Relaxed crystal structures

EuPtAs (I41md), relaxed in r2SCAN:
{"group": "I4_1md", "cell": {"a": 4.215, "c": 14.987}, "sites": [["Eu", "4a", 0, 0, 0], ["Pt", "4a", 0, 0, 0.4164], ["As", "4a", 0, 0, 0.5816]]}

NaPtAs (Pnma), relaxed in r2SCAN:
{"group": "Pnma", "cell": {"a": 7.078, "b": 4.264, "c": 7.291}, "sites": [["Na", "4c", 0.0058, 0.25, 0.6696], ["Pt", "4c", 0.1475, 0.25, 0.0671], ["As", "4c", 0.2983, 0.25, 0.3818]]}

CaPtAs (I41md), relaxed in r2SCAN:
{"group": "I4_1md", "cell": {"a": 4.193, "c": 43.923}, "sites": [["Ca", "4a", 0, 0, 0], ["Ca", "4a", 0, 0, 0.1663], ["Ca", "4a", 0, 0, 0.8335], ["Pt", "4a", 0, 0, 0.4727], ["Pt", "4a", 0, 0, 0.6387], ["Pt", "4a", 0, 0, 0.3051], ["As", "4a", 0, 0, 0.5278], ["As", "4a", 0, 0, 0.6942], ["As", "4a", 0, 0, 0.3606]]}

NaPtAs (I41md), relaxed in r2SCAN:
{"group": "I4_1md", "cell": {"a": 4.361, "c": 13.375}, "sites": [["Na", "4a", 0, 0, 0], ["Pt", "4a", 0, 0, 0.4096], ["As", "4a", 0, 0, 0.5864]]}

NaPtAs (P21/c), no spin, relaxed in r2SCAN:
{"group": "P2_1/c", "cell": {"a": 6.259, "b": 6.105, "c": 7.744, "beta": 122.54}, "sites": [["Na", "4e", 0.3072, 0.5944, 0.0942], ["Pt", "4e", 0.1174, 0.1292, 0.173], ["As", "4e", 0.2577, 0.0985, 0.9365]]}

KPtAs (P21/c), no spin, relaxed in r2SCAN:
{"group": "P2_1/c", "cell": {"a": 6.782, "b": 6.692, "c": 7.722, "beta": 117.13}, "sites": [["K", "4e", 0.3259, 0.629, 0.1236], ["Pt", "4e", 0.0762, 0.1176, 0.1717], ["As", "4e", 0.2052, 0.1395, 0.9268]]}

RbPtAs (P21/c), no spin, relaxed in r2SCAN:
{"group": "P2_1/c", "cell": {"a": 7.047, "b": 6.869, "c": 7.744, "beta": 115.97}, "sites": [["Rb", "4e", 0.3362, 0.6305, 0.1252], ["Pt", "4e", 0.0655, 0.1191, 0.1668], ["As", "4e", 0.1881, 0.1444, 0.9198]]}

KPtAs (P21/c), relaxed in r2SCAN:
{"group": "P2_1/c", "cell": {"a": 6.788, "b": 6.69, "c": 7.725, "beta": 117.2}, "sites": [["K", "4e", 0.3257, 0.6287, 0.1238], ["Pt", "4e", 0.0763, 0.1177, 0.1718], ["As", "4e", 0.2052, 0.1394, 0.927]]}
